Relaxed structures from a DFT study of the aqueous equilibrium [HfF(OH)(H2O)5]²⁺ ⇌ [HfF(OH)2(H2O)4]⁺ + H⁺

They can include metastable forms and fragments. Learned potentials proposed many of the starting structures.

A dissolved species (1 F, 13 H, 1 Hf and 7 O atoms, charge +2, singlet), relaxed in B3LYP-D4 in a continuum of water:
22
pbc="F F F"
Hf -0.319 -0.303 0.08
F -1.398 -1.748 -0.751
O -2.406 0.666 0.132
O -0.96 -0.369 1.973
O 1.406 -0.652 -1.372
O 0.151 1.922 -0.058
O -0.947 0.524 -2.051
O 0.7 -2.292 0.638
O 1.657 0.104 1.259
H -2.644 1.243 -0.613
H -2.642 1.136 0.948
H -0.429 -0.785 2.667
H 1.692 0.061 -1.967
H 2.207 -1.122 -1.087
H 0.633 2.35 0.668
H -0.54 2.545 -0.341
H -0.375 1.155 -2.518
H -1.162 -0.172 -2.694
H 1.288 -2.274 1.411
H 0.104 -3.051 0.754
H 1.572 0.55 2.117
H 2.411 0.515 0.805

A dissolved species (1 F, 11 H, 1 Hf and 6 O atoms, charge +2, singlet), relaxed in B3LYP-D4 in a continuum of water:
19
pbc="F F F"
Hf -0.437 0.05 0.423
F -1.25 1.032 1.942
O -1.814 -1.34 0.488
O 0.81 -0.455 2.202
O -0.517 -0.12 -1.863
O 0.991 -1.661 -0.105
O -1.475 1.833 -0.455
O 1.417 1.222 -0.117
H 1.564 1.523 -1.03
H 1.651 -0.939 2.143
H 0.601 -2.496 -0.413
H -1.723 2.544 0.16
H -1.978 -2.107 -0.078
H -1.383 -0.023 -2.295
H 0.841 0.12 2.984
H -1.243 2.247 -1.303
H -0.106 -0.908 -2.258
H 1.766 -1.487 -0.666
H 2.285 0.967 0.24

A dissolved species (1 F, 9 H, 1 Hf and 5 O atoms, charge +2, singlet), relaxed in B3LYP-D4 in a continuum of water:
16
pbc="F F F"
Hf -0.592 -0.139 -0.216
F -1.268 -1.003 -1.836
O 0.791 0.697 1.35
O -0.283 -2.007 0.873
O -0.407 1.852 -1.083
O 1.394 -0.55 -1.179
O -2.222 0.269 0.691
H 1.236 1.551 1.215
H -3.035 0.481 1.16
H 0.346 2.163 -1.614
H 2.262 -0.303 -0.819
H -0.731 -2.231 1.707
H -0.96 2.617 -0.849
H 1.537 -0.973 -2.042
H 0.521 -2.551 0.803
H 1.408 0.127 1.84

A dissolved species (1 F, 13 H, 1 Hf and 7 O atoms, charge +2, singlet), relaxed in B3LYP-D4 in a continuum of water:
22
pbc="F F F"
Hf 0.202 0.272 -0.337
F 1.428 1.831 -0.432
O 1.101 -0.389 1.655
O -0.091 -0.152 -2.27
O 2.293 -0.564 -0.818
O -0.523 1.762 1.357
O -1.839 -0.373 0.448
O -1.213 1.879 -1.193
O 0.137 -2.056 -0.293
H 0.168 2.362 1.68
H 2.449 -1.51 -0.663
H -1.739 2.386 -0.552
H 1.661 -1.18 1.716
H -2.565 0.271 0.492
H -0.357 -2.501 -1.001
H 0.374 -0.884 -2.699
H -1.821 1.582 -1.89
H -0.077 -2.522 0.532
H -2.222 -1.201 0.115
H 0.565 -0.361 2.465
H 3.057 -0.085 -0.457
H -0.986 1.431 2.144

A dissolved species with 12 outer waters (1 F, 37 H, 1 Hf and 19 O atoms, charge +2, singlet), relaxed in B3LYP-D4 in a continuum of water:
58
pbc="F F F"
Hf -1.011 -0.667 -0.163
F -2.566 -1.785 -0.819
O -2.738 0.838 0.266
O -1.63 -0.933 1.761
O 0.353 -1.23 -1.857
O -0.05 1.407 -0.261
O -1.738 0.397 -2.101
O -0.331 -2.884 0.08
O 0.973 -0.617 0.941
H -2.653 1.716 -0.169
H -2.853 1.003 1.216
H -1.401 -1.746 2.243
H 0.527 -0.6 -2.587
H 1.153 -1.801 -1.711
H 0.361 1.715 0.591
H -0.656 2.145 -0.548
H -1.072 0.631 -2.78
H -2.497 -0.034 -2.569
H 0.615 -3.035 -0.124
H -0.465 -3.242 0.999
H 1.141 -1.152 1.757
H 1.846 -0.502 0.492
O 2.258 1.644 -1.828
H 2.631 2.537 -1.788
H 1.464 1.657 -1.244
O 0.592 -0.366 5.18
H 1.23 0.239 5.586
H 0.004 0.208 4.619
O 1.504 -1.973 3.229
H 2.42 -2.255 3.368
H 1.267 -1.384 3.998
O -0.987 1.06 3.494
H -1.243 0.343 2.856
H -0.318 1.585 3.007
O -3.887 -0.991 -3.011
H -3.61 -1.544 -2.25
H -3.745 -1.546 -3.794
O -0.627 -3.513 2.665
H -0.721 -4.394 3.057
H 0.219 -3.13 3.005
O 0.45 0.923 -3.701
H 0.724 0.698 -4.603
H 1.248 1.268 -3.229
O 1.023 2.386 2.008
H 1.098 3.354 2.027
H 1.91 2.055 2.221
O 2.312 -2.803 -1.001
H 2.923 -2.068 -0.765
H 2.806 -3.404 -1.579
O 3.373 -0.37 -0.331
H 4.13 -0.084 0.203
H 3.146 0.389 -0.922
O -1.888 3.197 -0.995
H -1.682 3.317 -1.959
H -1.859 4.079 -0.595
O -1.097 3.374 -3.595
H -1.808 3.325 -4.252
H -0.566 2.562 -3.738

A dissolved species with 12 outer waters (1 F, 37 H, 1 Hf and 19 O atoms, charge +2, singlet), relaxed in B3LYP-D4 in a continuum of water:
58
pbc="F F F"
Hf -0.4 -1.118 -0.448
F -1.033 -2.826 -1.349
O -2.659 -0.735 -0.721
O -1.28 -1.479 1.374
O 1.523 -1.077 -1.596
O -0.595 1.078 -0.466
O -0.898 -0.52 -2.661
O 0.901 -2.888 0.285
O 1.175 -0.289 0.995
H -2.789 -0.503 -1.655
H -3.085 0.003 -0.193
H -0.695 -1.883 2.032
H 1.751 -0.252 -2.094
H 2.369 -1.348 -1.138
H -0.105 1.734 0.091
H -1.228 1.596 -1.037
H -0.578 0.314 -3.087
H -0.777 -1.251 -3.312
H 1.563 -2.805 1.015
H 0.424 -3.721 0.413
H 0.847 0.168 1.809
H 1.862 0.309 0.618
O 3.848 -1.748 -0.442
H 3.657 -2.017 0.484
H 4.403 -0.956 -0.366
O 0.279 1.205 3.108
H -0.694 1.003 3.168
H 0.635 1.156 4.007
O 2.354 1.299 -2.623
H 2.622 1.574 -1.71
H 3.164 1.293 -3.155
O -3.808 1.212 0.698
H -3.522 2.067 0.342
H -3.302 1.095 1.543
O -0.047 1.823 -3.766
H 0.875 1.778 -3.41
H 0.033 1.865 -4.731
O -2.293 0.517 2.83
H -1.99 -0.281 2.31
H -2.813 0.179 3.595
O -3.773 -0.304 5.024
H -4.704 -0.464 4.799
H -3.474 -1.139 5.417
O 0.671 2.914 1.069
H 0.299 3.806 1.125
H 0.533 2.484 1.95
O -0.754 -2.884 -4.037
H 0.127 -3.167 -4.327
H -0.819 -3.172 -3.102
O 2.949 -2.638 2.058
H 3.333 -3.429 2.468
H 2.847 -1.995 2.778
O 2.832 1.702 0.007
H 3.703 1.909 0.38
H 2.199 2.349 0.399
O -2.102 2.525 -2.102
H -2.14 3.46 -1.849
H -1.423 2.471 -2.812

A dissolved species with 12 outer waters (1 F, 35 H, 1 Hf and 18 O atoms, charge +2, singlet), relaxed in B3LYP-D4 in a continuum of water:
55
pbc="F F F"
Hf -1.031 0.342 0.722
F -1.656 1.17 2.472
O -2.715 -0.723 0.768
O 0.3 -0.479 2.269
O -1.39 0.498 -1.49
O -0.156 -1.58 -0.071
O -1.785 2.391 0.277
O 0.905 1.26 0.127
H 1.028 1.808 -0.694
H 1.034 -1.125 2.105
H -0.795 -2.159 -0.577
H -1.846 2.998 1.031
H -2.966 -1.418 0.145
H -2.133 -0.042 -1.869
H 0.573 0.052 3.068
H -1.579 2.932 -0.549
H -0.628 0.369 -2.114
H 0.675 -1.553 -0.61
H 1.77 0.795 0.293
O -1.928 -3.084 -1.379
H -1.561 -3.754 -1.974
H -2.418 -2.451 -1.958
O -1.455 1.383 5.148
H -1.669 1.283 4.193
H -1.948 0.679 5.596
O 1.102 0.774 4.499
H 1.572 1.613 4.372
H 0.224 1.012 4.894
O 0.673 0.163 -3.206
H 1.259 -0.497 -2.759
H 0.472 -0.186 -4.087
O 2.099 -1.468 -1.595
H 2.69 -0.986 -0.966
H 2.55 -2.296 -1.82
O 2.81 -1.38 4.862
H 2.456 -2.028 5.49
H 2.172 -0.63 4.873
O -3.178 -1.064 -2.737
H -2.926 -0.934 -3.688
H -4.138 -0.942 -2.687
O -2.325 -0.647 -5.287
H -1.8 -1.386 -5.632
H -1.718 0.11 -5.298
O 3.209 -0.082 0.44
H 3.122 -0.758 1.158
H 4.063 0.358 0.562
O 1.207 2.597 -2.189
H 2.052 3.015 -2.41
H 1.128 1.792 -2.756
O 2.535 -1.975 2.24
H 2.612 -2.918 2.03
H 2.701 -1.879 3.215
O -1.18 3.852 -1.808
H -0.306 3.472 -2.071
H -1.765 3.705 -2.567

A dissolved species with 12 outer waters (1 F, 35 H, 1 Hf and 18 O atoms, charge +2, singlet), relaxed in B3LYP-D4 in a continuum of water:
55
pbc="F F F"
Hf -0.771 -0.03 0.864
F -1.758 0.651 2.486
O -2.3 -1.376 0.769
O 0.327 -0.809 2.605
O -1 0.007 -1.359
O 0.47 -1.723 0.043
O -1.403 2.013 0.337
O 1.216 0.928 0.587
H 1.424 1.38 -0.282
H 1.088 -1.444 2.536
H 0.456 -2.665 0.356
H -1.634 2.643 1.07
H -2.41 -1.864 -0.06
H -1.56 0.614 -1.911
H -0.217 -1.113 3.39
H -1.083 2.533 -0.45
H -0.215 -0.261 -1.899
H 0.968 -1.632 -0.794
H 2.031 0.39 0.806
O -2.071 0.717 -5.577
H -1.232 1.023 -5.957
H -2.028 -0.25 -5.639
O -2.386 1.593 -3.026
H -3.333 1.735 -2.875
H -2.297 1.269 -3.96
O -0.624 3.281 -1.891
H -0.771 4.234 -1.983
H -1.295 2.83 -2.461
O -1.94 -3.444 2.47
H -2.717 -4.022 2.489
H -2.166 -2.69 1.855
O 3.429 -0.474 1.126
H 3.853 -0.74 0.295
H 3.139 -1.314 1.547
O 0.39 -4.117 1.229
H -0.481 -4.036 1.697
H 0.386 -4.971 0.773
O -2.012 3.368 2.572
H -2.081 2.463 2.935
H -2.909 3.732 2.623
O 3.98 3.627 -1.806
H 4.442 3.633 -0.953
H 4.66 3.369 -2.448
O 1.401 -0.661 -2.354
H 1.583 -0.954 -3.259
H 1.707 0.277 -2.29
O -1.065 -1.924 4.563
H -1.783 -1.398 4.947
H -1.503 -2.546 3.933
O 1.786 1.976 -1.78
H 2.574 2.57 -1.805
H 0.993 2.536 -1.948
O 2.322 -2.631 2.464
H 1.764 -3.349 2.085
H 2.655 -2.957 3.314

A dissolved species (1 F, 8 H, 1 Hf and 5 O atoms, charge +1, singlet), relaxed in B3LYP-D4 in a continuum of water:
15
pbc="F F F"
Hf 0.79 -0.072 -0.188
F 1.456 0.711 -1.878
O 1.527 -1.898 -0.311
O -0.649 -0.872 1.362
O 2.088 0.712 1.074
O -0.483 1.796 0.195
O -1.029 -0.476 -1.522
H -1.884 -0.722 -1.131
H 2.294 1.619 1.338
H -0.382 2.282 1.031
H -1.467 -0.405 1.6
H 1.222 -2.737 -0.679
H -1.224 0.074 -2.299
H -1.429 1.814 -0.026
H -0.829 -1.824 1.435

A dissolved species (1 F, 10 H, 1 Hf and 6 O atoms, charge +1, singlet), relaxed in B3LYP-D4 in a continuum of water:
18
pbc="F F F"
Hf -0.057 0.405 0.38
F -0.467 1.742 1.812
O -1.614 -0.84 0.622
O 0.989 -0.318 2.275
O -0.446 -0.079 -1.875
O 1.087 -1.6 -0.014
O -1.33 2.036 -0.583
O 1.633 1.193 -0.363
H 2.242 0.955 -1.072
H 1.231 -1.256 2.347
H 0.531 -2.35 -0.283
H -1.931 2.535 -0.007
H -1.901 -1.649 0.181
H -0.922 -0.909 -2.041
H 0.619 -0.044 3.13
H -1.812 1.83 -1.401
H 0.344 -0.103 -2.439
H 1.802 -1.546 -0.669

A dissolved species (1 F, 12 H, 1 Hf and 7 O atoms, charge +1, singlet), relaxed in B3LYP-D4 in a continuum of water:
21
pbc="F F F"
Hf -0.294 -0.211 -0.097
F -0.906 0.222 -1.983
O 1.243 1.52 -0.162
O -0.753 -2.322 -1.006
O -1.985 -0.897 0.782
O 1.157 -1.284 0.882
O -1.517 1.802 -0.058
O 1.416 -0.897 -1.699
O -0.242 0.848 2.042
H 1.018 2.301 -0.695
H 2.149 1.275 -0.41
H 0.022 -2.686 -1.466
H -1.009 -2.983 -0.343
H -2.489 -0.321 1.373
H 1.147 -1.261 1.849
H -1.527 2.299 -0.892
H -1.349 2.442 0.652
H 2.314 -0.977 -1.341
H 1.483 -0.338 -2.488
H -0.506 0.267 2.774
H 0.628 1.203 2.287

A dissolved species (1 F, 8 H, 1 Hf and 5 O atoms, charge +1, singlet), relaxed in B3LYP-D4 in a continuum of water:
15
pbc="F F F"
Hf -0.242 0.414 0.602
F 0.644 1.887 1.582
O -0.938 -0.632 2.132
O 1.831 -0.523 0.782
O -0.515 -1.477 -0.64
O -1.842 1.322 -0.027
O 0.71 1.058 -1.392
H 1.496 0.609 -1.744
H -2.4 1.848 -0.609
H -0.559 -1.424 -1.609
H -1.832 -0.923 2.356
H 2.048 -1.329 0.284
H 0.145 1.274 -2.152
H -1.182 -2.126 -0.359
H 2.635 0.023 0.796

A dissolved species (1 F, 8 H, 1 Hf and 5 O atoms, charge +1, singlet), relaxed in B3LYP-D4 in a continuum of water:
15
pbc="F F F"
Hf 0.383 -0.438 0.326
F 1.523 -1.651 1.391
O 0.59 1.129 1.888
O 1.794 0.429 -0.783
O -1.402 -0.949 1.054
O -0.926 1.024 -0.854
O 0.105 -1.957 -1.27
H 1.867 1.073 -1.498
H -0.156 1.379 2.46
H -2.332 -0.728 0.917
H -1.822 1.256 -0.561
H 0.537 -1.885 -2.138
H -0.553 1.81 -1.285
H 1.133 1.924 1.75
H -0.742 -2.416 -1.397

A dissolved species (1 F, 10 H, 1 Hf and 6 O atoms, charge +1, singlet), relaxed in B3LYP-D4 in a continuum of water:
18
pbc="F F F"
Hf -0.06 0.403 0.382
F -0.477 1.737 1.815
O -1.614 -0.846 0.62
O 0.989 -0.318 2.275
O -0.445 -0.081 -1.874
O 1.085 -1.602 -0.009
O -1.334 2.032 -0.583
O 1.628 1.198 -0.358
H 2.241 0.96 -1.064
H 1.224 -1.258 2.343
H 0.548 -2.328 -0.368
H -1.941 2.53 -0.01
H -1.903 -1.652 0.174
H -0.949 -0.894 -2.042
H 0.614 -0.047 3.129
H -1.81 1.827 -1.404
H 0.345 -0.132 -2.436
H 1.861 -1.53 -0.589

A dissolved species with 12 outer waters (1 F, 32 H, 1 Hf and 17 O atoms, charge +1, singlet), relaxed in B3LYP-D4 in a continuum of water:
51
pbc="F F F"
Hf 1.336 0.069 -0.421
F 1.862 1.158 -2.023
O 2.406 -1.603 -0.769
O 0.075 -0.953 1.138
O 2.607 0.86 0.881
O -0.132 1.697 0.06
O -0.238 -0.739 -1.791
H -0.734 -1.554 -1.5
H 2.671 1.747 1.306
H -0.14 2.031 0.999
H -0.913 -0.821 1.042
H 2.214 -2.26 -1.454
H -0.844 -0.189 -2.364
H -1.078 1.653 -0.242
H 0.193 -1.946 1.221
O -2.555 -0.785 0.765
H -2.735 0.024 0.226
H -3.147 -0.743 1.531
O -1.558 -2.882 -0.826
H -2.092 -2.308 -0.238
H -0.896 -3.279 -0.227
O 2.604 3.269 2.223
H 1.644 3.168 2.421
H 2.665 4.052 1.656
O -0.016 2.514 2.618
H -0.745 3.018 3.011
H 0.064 1.678 3.146
O 0.326 2.463 -3.866
H 0.23 3.39 -3.599
H 0.934 2.069 -3.205
O -2.664 1.441 -0.799
H -3.286 2.181 -0.736
H -2.497 1.282 -1.765
O 0.431 0.058 3.711
H -0.198 -0.337 4.334
H 0.256 -0.378 2.846
O 0.388 -3.585 1.265
H 1.371 -3.543 1.424
H 0.006 -3.999 2.055
O -3.093 -0.158 -5.445
H -4.055 -0.035 -5.402
H -2.975 -1.118 -5.532
O 3.021 -3.051 1.486
H 3.074 -2.329 2.155
H 2.916 -2.553 0.638
O -1.786 0.856 -3.251
H -1.107 1.5 -3.572
H -2.256 0.496 -4.041
O 3.128 -0.75 3.076
H 3.024 -0.177 2.278
H 2.289 -0.598 3.553

A dissolved species with 12 outer waters (1 F, 32 H, 1 Hf and 17 O atoms, charge +1, singlet), relaxed in B3LYP-D4 in a continuum of water:
51
pbc="F F F"
Hf 1.128 -0.23 -1.008
F 1.892 0.583 -2.683
O 1.402 -2.185 -1.348
O -0.151 -0.836 0.724
O 2.812 0.121 0.053
O 0.407 1.759 -0.328
O -0.736 -0.207 -2.205
H -1.52 -0.786 -1.951
H 3.295 0.96 0.063
H 0.695 2.078 0.587
H -1.083 -0.475 0.774
H 0.666 -2.828 -1.421
H -1.095 0.601 -2.656
H -0.541 2.031 -0.435
H -0.188 -1.797 0.996
O 0.889 2.849 -3.844
H 1.181 3.617 -3.33
H 1.331 2.079 -3.426
O -2.193 2.406 -0.68
H -2.175 2.399 -1.668
H -2.486 3.29 -0.413
O -2.733 -1.734 -1.447
H -2.871 -1.286 -0.587
H -2.207 -2.547 -1.255
O 1.052 0.025 3.202
H 0.559 -0.28 2.413
H 1.935 -0.388 3.078
O -0.959 -3.813 -1.088
H -0.753 -3.855 -0.125
H -1.138 -4.724 -1.364
O -2.639 0.081 0.703
H -2.602 0.958 0.248
H -3.11 0.225 1.537
O -0.102 -3.402 1.457
H -0.38 -3.667 2.347
H 0.883 -3.547 1.399
O -1.641 2.072 -3.313
H -2.188 2.049 -4.113
H -0.764 2.462 -3.576
O 3.381 -1.234 2.29
H 3.267 -0.697 1.457
H 4.298 -1.101 2.571
O 1.057 2.557 2.082
H 1.109 1.704 2.577
H 0.208 2.968 2.368
O 2.514 -3.486 0.879
H 2.914 -2.779 1.435
H 2.262 -3.022 0.046
O -1.415 3.689 2.657
H -1.42 4.338 3.378
H -2.044 3.007 2.941

A dissolved species with 12 outer waters (1 F, 34 H, 1 Hf and 18 O atoms, charge +1, singlet), relaxed in B3LYP-D4 in a continuum of water:
54
pbc="F F F"
Hf 0.073 0.989 0.024
F -0.402 2.148 1.625
O -1.317 -0.563 0.108
O 1.117 0.057 1.767
O -0.047 1.051 -2.254
O 1.402 -0.704 -0.709
O -1.701 2.191 -0.594
O 1.67 2.232 -0.348
H 2.026 2.365 -1.238
H 1.462 -0.863 1.68
H 1.031 -1.376 -1.331
H -2.414 2.375 0.081
H -1.028 -1.481 0.288
H -0.662 0.357 -2.586
H 0.812 0.152 2.713
H -2.185 1.981 -1.438
H 0.821 0.945 -2.734
H 2.335 -0.525 -0.989
O 4.075 1.582 0.687
H 3.958 1.085 1.511
H 3.155 1.863 0.425
O -2.012 1.384 3.676
H -2.585 0.753 3.19
H -1.493 1.801 2.954
O 1.94 -2.578 1.742
H 2.136 -2.926 2.626
H 2.731 -2.77 1.213
O 3.926 -0.082 -1.449
H 4.606 -0.77 -1.507
H 4.155 0.482 -0.664
O -0.406 -3.242 0.432
H 0.419 -3.137 0.961
H -0.896 -3.974 0.834
O -1.964 -0.963 -2.502
H -1.861 -0.847 -1.519
H -1.328 -1.678 -2.702
O 0.327 0.168 4.321
H -0.591 0.529 4.218
H 0.214 -0.734 4.657
O -3.386 -0.126 1.742
H -4.04 -0.835 1.661
H -2.643 -0.345 1.107
O -3.186 1.533 -2.77
H -2.848 0.625 -2.921
H -2.96 2.023 -3.575
O 0.234 -2.7 -2.163
H 0.792 -3.352 -2.613
H -0.025 -3.11 -1.303
O -3.782 2.487 1.055
H -3.778 1.544 1.351
H -3.608 3.001 1.859
O 2.338 0.969 -3.474
H 2.992 0.582 -2.847
H 2.401 0.429 -4.276

A dissolved species with 12 outer waters (1 F, 34 H, 1 Hf and 18 O atoms, charge +1, singlet), relaxed in B3LYP-D4 in a continuum of water:
54
pbc="F F F"
Hf -1.223 -0.372 0.059
F -1.966 0.323 1.809
O -2.774 -1.721 0.032
O -0.161 -1.612 1.665
O -1.601 -0.142 -2.172
O -0.037 -2.088 -0.911
O -2.088 1.623 -0.364
O 0.64 0.564 -0.084
H 1.415 0.017 0.148
H 0.824 -1.621 1.519
H -0.218 -2.988 -0.547
H -2.035 2.294 0.375
H -2.655 -2.649 -0.21
H -2.565 -0.288 -2.356
H -0.295 -1.271 2.594
H -1.833 2.11 -1.197
H -1.091 -0.716 -2.799
H 0.036 -2.147 -1.893
O -4.239 -0.715 -2.065
H -4.575 -1.423 -2.635
H -3.888 -1.171 -1.258
O 1.54 1.247 3.999
H 2.337 0.714 3.791
H 1.354 1.756 3.175
O -1.248 3.062 -2.461
H -0.326 2.702 -2.505
H -1.654 2.823 -3.308
O 3.776 -0.358 3.323
H 4.007 -1.022 3.992
H 4.6 0.128 3.159
O 0.882 2.586 1.659
H 0.811 1.855 0.978
H 1.563 3.19 1.326
O 2.453 -1.315 1.111
H 2.954 -2.028 0.688
H 2.995 -1.015 1.879
O 1.232 1.915 -2.288
H 1.044 1.409 -1.441
H 1.933 2.547 -2.069
O 0.047 -1.716 -3.58
H 0.783 -1.117 -3.884
H -0.211 -2.267 -4.333
O -0.607 -0.449 4.043
H -1.273 0.043 3.524
H 0.171 0.165 4.085
O -1.704 3.47 1.543
H -0.738 3.274 1.634
H -1.749 4.361 1.165
O 1.93 0.086 -4.198
H 1.737 0.772 -3.508
H 2.835 -0.21 -4.016
O -0.648 -4.232 0.645
H 0.058 -4.863 0.854
H -0.554 -3.52 1.31

A dissolved species with 12 outer waters (1 F, 36 H, 1 Hf and 19 O atoms, charge +1, singlet), relaxed in B3LYP-D4 in a continuum of water:
57
pbc="F F F"
Hf -0.871 -0.391 0.318
F -1.636 -0.216 -1.614
O 0.536 1.295 -0.15
O -1.583 -2.523 -0.268
O -2.541 -0.867 1.433
O 0.504 -1.51 1.404
O -2.185 1.567 0.205
O 0.717 -1.249 -1.197
O -0.552 0.802 2.368
H 0.258 2.161 -0.537
H 1.512 1.259 -0.093
H -1.137 -3.07 -0.972
H -1.725 -3.11 0.489
H -2.899 -0.168 1.997
H 0.428 -1.488 2.37
H -1.816 2.315 -0.315
H -2.473 1.959 1.065
H 1.603 -1.437 -0.828
H 0.865 -0.74 -2.038
H -0.578 0.158 3.122
H 0.348 1.222 2.435
O -0.62 -3.998 -2.3
H -0.732 -3.266 -2.957
H 0.336 -4.151 -2.254
O 1.205 0.121 -3.487
H 2.001 0.633 -3.203
H 0.484 0.781 -3.573
O -2.405 -2.815 3.259
H -2.486 -2.155 2.512
H -2.028 -3.611 2.855
O 3.283 1.027 0.295
H 3.342 0.041 0.411
H 4.157 1.388 0.51
O -0.436 -1.189 4.205
H -1.156 -1.845 4.023
H -0.387 -1.086 5.166
O 1.939 1.796 2.695
H 1.981 2.763 2.749
H 2.445 1.566 1.885
O -1.11 -1.777 -3.825
H -0.249 -1.394 -4.065
H -1.374 -1.249 -3.041
O -0.706 3.351 -1.287
H -0.855 3.001 -2.2
H -0.596 4.311 -1.35
O 2.931 -1.6 0.492
H 3.464 -2.366 0.752
H 2.058 -1.65 0.994
O -1.098 1.732 -3.398
H -1.736 1.81 -4.123
H -1.453 1.04 -2.793
O -2.729 2.411 2.756
H -2.538 3.341 2.948
H -1.869 1.94 2.849
O 3.415 1.429 -2.511
H 3.39 2.389 -2.648
H 3.358 1.312 -1.536

A dissolved species with 12 outer waters (1 F, 36 H, 1 Hf and 19 O atoms, charge +1, singlet), relaxed in B3LYP-D4 in a continuum of water:
57
pbc="F F F"
Hf -0.396 -0.783 0.752
F -1.735 -0.64 -0.799
O 0.913 1.005 0.307
O -0.72 -2.994 0.11
O -1.828 -1.527 2.08
O 1.282 -1.777 1.486
O -1.727 1.1 1.07
O 0.759 -1.243 -1.27
O 0.128 0.34 2.778
H 0.651 1.618 -0.436
H 1.874 0.801 0.188
H 0.055 -3.478 -0.275
H -1.125 -3.585 0.785
H -2.538 -0.905 2.295
H 1.713 -1.347 2.237
H -2.031 1.624 0.285
H -1.354 1.724 1.711
H 1.724 -1.32 -1.212
H 0.572 -0.647 -2.037
H -0.037 -0.242 3.556
H 1.077 0.624 2.843
O 0.154 2.593 -1.693
H -0.815 2.555 -1.488
H 0.266 1.944 -2.424
O -0.13 5.269 -2.366
H 0.087 4.319 -2.209
H 0.024 5.412 -3.312
O -2.797 5.14 -1.65
H -1.869 5.269 -1.969
H -3.36 5.377 -2.402
O -2.205 -4.162 2.134
H -1.712 -4.525 2.886
H -2.187 -3.176 2.264
O 3.253 -2.39 -0.081
H 3.97 -2.848 0.382
H 2.525 -2.229 0.606
O -2.531 2.479 -1.122
H -2.789 1.937 -1.896
H -2.756 3.422 -1.324
O -2.544 0.434 -3.043
H -2.352 -0.086 -2.225
H -3.226 -0.059 -3.523
O 3.545 0.356 0.284
H 4.212 0.816 -0.247
H 3.614 -0.602 0.055
O -0.71 -1.597 4.568
H -1.171 -1.751 3.704
H -0.066 -2.318 4.64
O 2.779 0.994 2.904
H 3.174 0.746 2.039
H 3.262 0.473 3.563
O 0.175 0.41 -3.387
H -0.804 0.374 -3.507
H 0.566 0.246 -4.259
O 1.407 -4.302 -1.01
H 1.597 -5.15 -0.582
H 2.158 -3.716 -0.762

A dissolved species with 12 outer waters (1 F, 36 H, 1 Hf and 19 O atoms, charge +1, singlet), relaxed in B3LYP-D4 in a continuum of water:
57
pbc="F F F"
Hf 0.748 0.152 0.378
F 0.581 1.612 1.787
O -0.991 -0.806 1.054
O 1.571 -0.728 2.366
O 0.394 -0.367 -1.759
O 1.146 -2.197 0.107
O -1.111 1.394 -0.35
O 2.797 -0.14 -0.092
H 3.264 0.708 -0.126
H 2.429 -1.202 2.253
H 0.467 -2.678 -0.438
H -1.952 0.919 -0.272
H -0.852 -1.58 1.629
H -0.44 -0.406 -2.289
H 0.954 -1.377 2.794
H -1.083 1.756 -1.27
H 1.166 -0.627 -2.314
H 1.994 -2.344 -0.339
O 1.485 2.093 -0.623
H 1.668 2.066 -1.598
H 1.002 2.949 -0.47
O -0.294 -2.449 3.301
H -0.92 -2.048 3.958
H -0.053 -3.322 3.645
O -1.971 -0.46 -3.059
H -2.406 -0.896 -2.282
H -2.033 -1.091 -3.793
O -1.048 2.131 -2.999
H -1.517 1.298 -3.229
H -1.598 2.851 -3.343
O -2.705 -1.677 -0.763
H -2.12 -1.322 -0.028
H -3.576 -1.842 -0.375
O -2.574 0.571 2.752
H -1.981 0.126 2.085
H -2.168 1.437 2.906
O -2.032 -1.07 4.87
H -2.844 -1.542 5.108
H -2.298 -0.441 4.15
O -0.987 3.755 2.072
H -0.487 2.908 2.017
H -1.904 3.52 1.866
O 1.77 2.045 -3.331
H 0.793 1.996 -3.409
H 2.094 1.131 -3.434
O 4.047 -1.711 1.642
H 4.033 -2.628 1.33
H 3.702 -1.168 0.878
O 2.853 -0.636 -2.764
H 3.264 -1.472 -3.029
H 3.008 -0.542 -1.786
O -0.749 -3.552 -1.283
H -1.544 -2.978 -1.173
H -0.57 -3.552 -2.235
O 0.254 4.487 -0.273
H -0.407 4.608 -0.972
H -0.271 4.338 0.551

A dissolved species with 12 outer waters (1 F, 36 H, 1 Hf and 19 O atoms, charge +1, singlet), relaxed in B3LYP-D4 in a continuum of water:
57
pbc="F F F"
Hf 0.698 0.806 0.515
F 0.647 2.477 1.679
O -0.765 -0.367 1.444
O 1.63 0.229 2.577
O 0.169 0.01 -1.546
O 1.57 -1.355 0.298
O -1.322 1.777 -0.036
O 2.778 1.013 0.144
H 2.911 1.834 -0.352
H 2.61 0.32 2.64
H 1.049 -2.152 0.03
H -2.143 1.45 0.395
H -0.464 -0.992 2.132
H -0.763 -0.045 -1.899
H 1.395 -0.673 2.904
H -1.57 2.125 -0.925
H 0.591 -0.836 -1.761
H 2.451 -1.44 -0.133
O 1.034 2.609 -0.989
H 0.84 2.556 -1.96
H 0.676 3.471 -0.676
O -2.076 -2.509 0.292
H -2.849 -2.168 -0.199
H -1.632 -1.699 0.644
O -2.12 2.492 -2.572
H -2.352 1.544 -2.735
H -2.921 3.008 -2.746
O -2.293 -0.187 -2.589
H -3.013 -0.476 -1.969
H -2.354 -0.762 -3.367
O 4.304 0.754 2.3
H 4.869 -0.026 2.194
H 3.877 0.892 1.408
O 0.388 2.713 -3.623
H -0.575 2.674 -3.409
H 0.565 1.911 -4.138
O 0.222 -3.605 -0.392
H -0.72 -3.294 -0.3
H 0.318 -3.968 -1.285
O -4.14 -0.903 -0.758
H -4.017 -0.353 0.054
H -5.093 -0.95 -0.925
O -3.259 0.499 1.401
H -2.375 0.091 1.63
H -3.625 0.869 2.218
O 0.509 -2.117 3.31
H 0.253 -2.297 4.227
H 0.746 -2.993 2.908
O 1.091 -4.473 2.073
H 2.046 -4.639 2.036
H 0.829 -4.274 1.144
O 4.072 -1.094 -0.831
H 4.05 -1.115 -1.799
H 3.719 -0.197 -0.578
O 0.138 4.804 0.446
H 0.212 4.071 1.095
H -0.814 4.963 0.356
